Relaxed surfaces of CoAu7Bi6Sb10 (R-3)

Miller indices refer to the conventional cell with roughly a = 9.5 Å, c = 23.6 Å. A slab's termination, or an adsorbate's site, needn't be the most stable one. Unless it was free, the lattice is the bulk crystal's, which may come from another functional.

A (01-12) slab (14 Au, 12 Bi, 2 Co and 20 Sb atoms), relaxed in r2SCAN with the first 24 atoms held:
48
Lattice="9.511 0 0 0 9.6024 0 0 0 26.4817" pbc="T T F"
Sb 7.142 3.637 10.693
Sb 5.886 7.21 10.709
Bi 2.207 8.419 10.819
Bi 1.139 2.241 10.851
Co 0 0 11.594
Au 4.756 0 11.594
Au 0 4.801 11.594
Au 4.756 4.801 11.594
Bi 8.372 7.362 12.337
Bi 7.304 1.183 12.369
Sb 3.625 2.392 12.479
Sb 2.369 5.966 12.495
Bi 1.068 0.055 13.987
Sb 6.012 4.846 14.101
Sb 4.756 8.448 14.136
Sb 0 3.679 14.158
Au 2.378 2.446 14.972
Au 7.133 2.446 14.972
Au 2.378 7.247 14.972
Au 7.133 7.247 14.972
Sb 8.254 0.046 15.844
Sb 4.756 1.213 15.787
Sb 0 6.047 15.809
Bi 3.687 4.837 15.958
Bi 6.342 4.388 7.288
Sb 0.334 3.01 7.424
Sb 1.701 9.169 7.407
Sb 5.109 7.826 7.595
Au 2.702 1.955 8.324
Au 7.474 2.038 8.367
Au 7.483 6.728 8.401
Au 2.7 6.787 8.355
Sb 5.074 0.794 8.925
Sb 3.876 4.397 8.913
Sb 0.326 5.513 8.88
Bi 8.74 9.234 9.09
Sb 1.542 2.192 17.646
Sb 2.717 8.133 17.614
Bi 7.307 3.401 17.763
Bi 6.278 6.81 17.787
Co 4.996 4.581 18.115
Au 0.341 9.335 18.132
Au 5.131 9.359 18.129
Au 0.44 4.596 18.199
Sb 7.468 0.715 19.124
Bi 4.174 2.337 19.053
Sb 8.95 6.94 19.145
Bi 2.941 5.652 19.264

A (01-12) slab (28 Au, 24 Bi, 4 Co and 40 Sb atoms), relaxed in r2SCAN with the first 40 atoms held:
96
Lattice="9.6024 0 0 0 19.022 0 0 0 27.9742" pbc="T T F"
Co 0 0 11.594
Au 4.801 0 11.594
Au 0 4.756 11.594
Au 4.801 4.756 11.594
Co 0 9.511 11.594
Au 4.801 9.511 11.594
Au 0 14.267 11.594
Au 4.801 14.267 11.594
Bi 7.362 1.139 12.337
Bi 7.362 10.65 12.337
Bi 1.183 2.207 12.369
Bi 1.183 11.718 12.369
Sb 2.392 5.886 12.479
Sb 5.966 7.142 12.495
Sb 2.392 15.397 12.479
Sb 5.966 16.653 12.495
Bi 0.055 8.443 13.987
Bi 0.055 17.954 13.987
Sb 4.846 3.499 14.101
Sb 8.448 4.756 14.136
Sb 4.846 13.01 14.101
Sb 8.448 14.267 14.136
Sb 3.679 0 14.158
Sb 3.679 9.511 14.158
Au 2.446 2.378 14.972
Au 7.247 2.378 14.972
Au 2.446 7.133 14.972
Au 7.247 7.133 14.972
Au 2.446 11.889 14.972
Au 7.247 11.889 14.972
Au 2.446 16.644 14.972
Au 7.247 16.644 14.972
Sb 6.047 0 15.809
Sb 0.046 1.257 15.844
Sb 1.213 4.756 15.787
Sb 6.047 9.511 15.809
Sb 0.046 10.768 15.844
Sb 1.213 14.267 15.787
Bi 4.837 5.824 15.958
Bi 4.837 15.335 15.958
Bi 4.329 3.088 7.409
Sb 9.138 7.771 7.45
Sb 2.956 9.22 7.493
Sb 2.9 18.608 7.518
Sb 9.058 17.197 7.609
Sb 7.762 4.343 7.747
Sb 7.628 13.834 7.755
Au 1.94 6.809 8.349
Au 6.753 6.789 8.399
Au 6.667 1.932 8.466
Au 1.978 1.99 8.455
Au 1.909 16.257 8.458
Au 6.615 16.251 8.498
Au 2.04 11.51 8.569
Au 6.607 11.503 8.637
Sb 0.8 4.418 8.95
Sb 4.358 5.619 8.937
Sb 5.462 9.147 8.913
Sb 4.285 14.871 8.87
Sb 5.41 18.61 8.929
Sb 0.734 13.88 8.954
Bi 9.163 0.747 9.123
Bi 9.189 10.244 9.111
Sb 7.205 3.74 10.736
Sb 3.745 11.882 10.677
Sb 3.718 2.357 10.755
Sb 7.192 13.258 10.768
Bi 8.471 7.291 10.851
Bi 2.225 8.443 10.903
Bi 8.491 16.793 10.852
Bi 2.222 17.939 10.914
Sb 8.173 6.84 17.631
Sb 2.247 8.042 17.625
Sb 8.196 16.435 17.62
Sb 2.258 17.539 17.671
Bi 6.934 3.325 17.75
Bi 3.433 11.78 17.761
Bi 6.848 12.792 17.779
Bi 3.377 2.257 17.854
Au 9.374 9.215 18.144
Au 9.379 13.995 18.139
Co 4.617 14.073 18.127
Au 9.477 4.452 18.208
Au 4.648 9.14 18.206
Au 9.411 18.822 18.215
Co 4.697 4.604 18.339
Au 4.656 18.65 18.25
Bi 2.413 5.49 19.129
Sb 0.733 11.638 19.085
Bi 2.382 14.91 19.088
Sb 6.989 10.128 19.174
Bi 5.699 16.145 19.247
Sb 6.913 0.758 19.314
Sb 0.774 2.129 19.319
Bi 5.769 6.718 19.393
Bi 5.031 3.008 20.376

A (01-15) slab (21 Au, 18 Bi, 3 Co and 30 Sb atoms), relaxed in r2SCAN with the first 27 atoms held:
72
Lattice="9.511 0 0 4.7555 15.8275 0 0 0 26.7098" pbc="T T F"
Bi 3.616 7.879 11.281
Sb 8.254 15.594 11.329
Sb 4.756 3.771 11.356
Au 2.378 2.309 11.566
Au 7.133 2.309 11.566
Co 4.756 10.223 11.566
Au 9.511 10.223 11.566
Sb 9.511 0.846 11.776
Sb 10.768 4.851 11.802
Bi 5.895 12.566 11.851
Sb 11.898 13.896 12.304
Bi 12.059 10.962 12.771
Sb 9.511 8.093 13.371
Sb 8.381 12.008 13.387
Bi 8.443 4.051 13.478
Au 2.378 6.65 13.615
Au 7.133 6.65 13.615
Au 4.756 14.564 13.615
Au 9.511 14.564 13.615
Sb 5.886 1.293 13.844
Bi 5.824 9.25 13.753
Sb 4.756 5.208 13.859
Bi 2.207 2.339 14.46
Sb 7.124 15.233 14.927
Bi 8.372 0.735 15.38
Sb 3.499 8.45 15.429
Sb 4.756 12.454 15.455
Bi 6.179 4.621 7.021
Sb 8.655 6.439 7.068
Sb 5.301 7.555 7.327
Sb 10.099 10.149 7.415
Au 7.646 8.94 7.569
Sb 6.659 11.58 7.817
Au 2.958 8.736 7.855
Bi 3.526 2.704 7.985
Sb 2.5 5.614 8.183
Au 1.082 1.918 9.032
Co 5.853 3.182 9.234
Sb 8.315 3.383 9.179
Bi 3.991 11.106 9.189
Sb 5.055 15.098 9.273
Bi 5.855 0.551 9.597
Au 9.526 5.835 9.585
Au 4.913 5.893 9.57
Sb 9.843 12.199 9.553
Au 7.422 13.572 9.572
Au 12.201 13.719 9.58
Sb 10.513 8.385 9.824
Bi 6.969 9.607 10.402
Sb 7.199 6.647 10.851
Au 4.79 3.017 15.648
Co 9.523 3.063 15.647
Au 7.048 11.019 15.637
Au 11.931 11.016 15.66
Sb 9.486 9.775 15.858
Bi 10.793 5.329 16.028
Sb 10.459 13.388 16.009
Sb 7.285 6.424 16.444
Bi 7.443 3.564 17.192
Au 11.585 15.363 17.432
Au 4.837 7.032 17.454
Au 9.633 7.5 17.45
Sb 4.599 1.04 17.619
Au 6.867 15.664 17.57
Sb 3.63 4.463 17.652
Bi 8.086 12.726 17.687
Sb 5.989 9.594 17.804
Sb 4.541 14.222 17.869
Bi 1.02 2.506 17.979
Bi 12.738 10.837 18.418
Sb 2.53 7.904 18.698
Bi 8.83 9.896 18.999

A (10-11) slab (28 Au, 24 Bi, 4 Co and 40 Sb atoms), relaxed in r2SCAN with the first 42 atoms held:
96
Lattice="9.6024 0 0 -0.1819 16.5255 0 0 0 30.0452" pbc="T T F"
Bi -0.055 6.816 11.936
Bi 4.656 15.079 11.936
Sb 8.448 0.658 12.111
Sb 3.637 4.847 12.141
Sb 3.556 8.921 12.111
Sb 8.347 13.11 12.141
Sb 7.21 4.111 13.159
Sb 2.318 12.374 13.159
Au 0 2.737 13.574
Au 4.801 2.737 13.574
Au 2.355 6.868 13.574
Au 7.156 6.868 13.574
Au -0.091 11 13.574
Au 4.71 11 13.574
Au 2.264 15.131 13.574
Au 7.065 15.131 13.574
Sb 2.392 1.363 13.989
Sb 7.102 9.626 13.989
Sb 5.966 0.627 15.008
Sb 1.155 4.816 15.037
Sb 1.074 8.889 15.008
Sb 5.865 13.078 15.037
Bi 4.765 6.92 15.213
Bi -0.127 15.183 15.213
Sb 4.756 4.064 16.045
Sb 8.389 6.166 15.987
Sb -0.136 12.326 16.045
Sb 3.497 14.428 15.987
Bi 8.419 1.904 16.104
Bi 3.527 10.166 16.104
Bi 2.241 1.263 16.959
Bi 6.951 9.526 16.959
Co 0 0 17.463
Au 4.801 0 17.463
Au 2.355 4.131 17.463
Au 7.156 4.131 17.463
Au -0.091 8.263 17.463
Co 4.71 8.263 17.463
Au 2.264 12.394 17.463
Au 7.065 12.394 17.463
Bi 2.469 7 17.967
Bi 7.18 15.262 17.967
Bi 0.827 4.297 7.491
Sb 0.786 9.487 7.525
Bi 5.4 12.423 7.521
Sb 0.624 15.161 7.497
Sb 3.634 3.413 8.206
Sb 0.085 1.333 8.325
Bi 3.544 15.697 8.251
Bi 8.384 7.399 8.366
Sb 4.758 9.611 8.365
Sb 8.33 11.581 8.363
Bi 2.264 6.738 9.031
Bi 6.867 15.123 9.049
Au 7.325 1.379 9.72
Au 4.75 5.394 9.711
Co 0.029 5.484 9.699
Co 4.699 13.768 9.675
Au 9.437 13.818 9.739
Au 2.492 1.371 9.78
Au 2.345 9.683 9.775
Au 7.107 9.575 9.873
Bi 7.358 4.228 10.074
Bi 2.447 12.553 10.103
Sb 4.933 1.413 11.061
Bi 1.184 3.592 11.06
Bi 5.855 11.866 11.069
Sb 5.869 7.466 11.163
Sb -0.045 9.657 11.167
Sb 1.054 15.838 11.205
Bi 6.069 6.487 18.731
Sb 4.652 12.39 18.761
Bi 1.076 14.64 18.79
Sb 5.686 2.397 19.029
Sb 9.453 3.975 18.979
Sb 0.968 10.501 19.003
Bi 4.657 9.54 19.649
Bi 9.52 1.124 19.832
Sb 8.138 11.666 19.929
Sb 3.592 15.705 19.92
Sb 3.349 3.802 19.976
Sb 9.058 7.762 20.195
Au 2.614 1.384 20.736
Au 8.224 5.344 20.967
Sb 2.436 7.475 21.024
Sb 7.038 14.906 21.042
Au 6.871 1.03 21.053
Au 7.092 9.471 21.156
Au -0.12 13.749 21.189
Au 4.653 5.75 21.26
Au 2.479 10.299 21.287
Au 4.591 13.578 21.266
Sb 6.41 3.601 21.902
Sb 2.144 12.776 22.258
Sb 6.669 7.081 22.439
Sb 4.92 11.134 22.423

A (0001) slab (14 Au, 12 Bi, 2 Co and 20 Sb atoms), relaxed in r2SCAN with the first 20 atoms held:
48
Lattice="9.511 0 0 -4.7555 8.2368 0 0 0 29.2902" pbc="T T F"
Co 0 0 11.714
Au 4.756 0 11.714
Au -2.378 4.118 11.714
Au 2.378 4.118 11.714
Sb 0 5.491 12.221
Bi 7.304 0.041 13.128
Bi 1.139 1.891 13.128
Bi 5.824 6.305 13.128
Sb 3.625 0.642 14.183
Sb 7.142 2.819 14.183
Sb 3.499 4.776 14.183
Sb 0 5.491 15.107
Au 0 2.746 15.653
Au 4.756 2.746 15.653
Au -2.378 6.864 15.653
Au 2.378 6.864 15.653
Sb 0 0 16.199
Sb 6.012 0.715 17.124
Sb 2.369 2.673 17.124
Sb 5.886 4.849 17.124
Sb 0 0 6.973
Au 2.26 1.275 7.811
Au 7.277 1.32 7.811
Au 4.729 5.642 7.811
Sb 4.756 2.746 7.992
Au 0 5.491 8.405
Sb 1.468 3.453 9.214
Sb -2.499 5.239 9.214
Sb 1.031 7.781 9.214
Bi -0.917 1.948 10.269
Bi 3.527 6.469 10.269
Bi -2.61 8.057 10.269
Sb 4.756 2.746 10.947
Bi -1.162 3.601 18.154
Bi 2.218 5.43 18.154
Bi -1.056 7.443 18.154
Sb 0 0 19.114
Au 2.369 1.362 19.539
Au 7.147 1.371 19.539
Co 0 5.491 19.467
Au 4.75 5.504 19.539
Sb 4.756 2.746 20.586
Bi 1.012 3.594 20.972
Bi -2.149 5.564 20.972
Bi 1.137 7.316 20.972
Sb 3.358 0.439 21.939
Sb 7.452 2.689 21.939
Sb 3.457 5.109 21.939
